Relaxed point defects in Ho3Ge2Si3 (P-62c)

Each is one defect in a periodic cell, named by the atoms that it adds and removes. Nearby atoms may have rearranged, and its site needn't be the most stable one. Unless it was free, the lattice is the bulk crystal's, which may come from another functional.

One Si vacancy (Ge12Ho18Si17), relaxed in r2SCAN:
47
Lattice="6.6555 0 -8.3213 -3.3277 5.7638 -8.3213 3.3277 5.7638 8.3213" pbc="T T T"
Ge 3.425 5.91 -14.559
Si 4.892 3.851 -10.419
Si 0.89 5.342 -10.355
Ge 3.342 5.786 -10.39
Si 4.195 8.145 -10.415
Ho 5.506 1.892 -8.341
Ho 2.302 3.819 -8.335
Ho 5.538 5.716 -8.307
Ho -1.146 5.793 -8.309
Ho 2.216 7.652 -8.273
Ho 5.604 9.625 -8.296
Si -0.094 7.602 -6.251
Si 4.369 3.633 -6.237
Ge 6.825 3.684 -6.241
Ge 0.098 4.039 -6.234
Ge 3.218 5.8 -6.238
Si 7.49 6.144 -6.23
Si 5.028 7.6 -6.233
Ge 3.472 9.553 -6.235
Ho 5.525 5.708 -4.166
Ho -1.135 5.806 -4.181
Ho 2.19 7.644 -4.208
Ho 5.598 9.637 -4.162
Ho 5.523 1.907 -4.131
Ho 2.3 3.826 -4.14
Ge 3.329 1.916 -2.109
Si 0.877 5.325 -2.118
Si 7.529 5.293 -2.071
Ge 3.332 5.792 -2.057
Ge 6.642 7.662 -2.094
Si 4.148 8.157 -2.099
Si 1.61 9.606 -2.098
Si 0.866 2.355 -2.031
Si 4.897 3.85 -2.027
Ge 0.01 7.682 -2.026
Ho 2.294 3.869 0.028
Ho 5.56 5.777 0.035
Ho 2.236 7.709 0.034
Si 4.425 3.774 2.083
Ge 3.276 5.846 2.088
Si 7.621 6.074 2.094
Si 4.788 7.729 2.09
Si 0.966 9.341 2.094
Ho 2.299 3.855 4.131
Ho 2.242 7.703 4.149
Ho 5.564 5.776 4.156
Ge 3.33 5.764 6.221
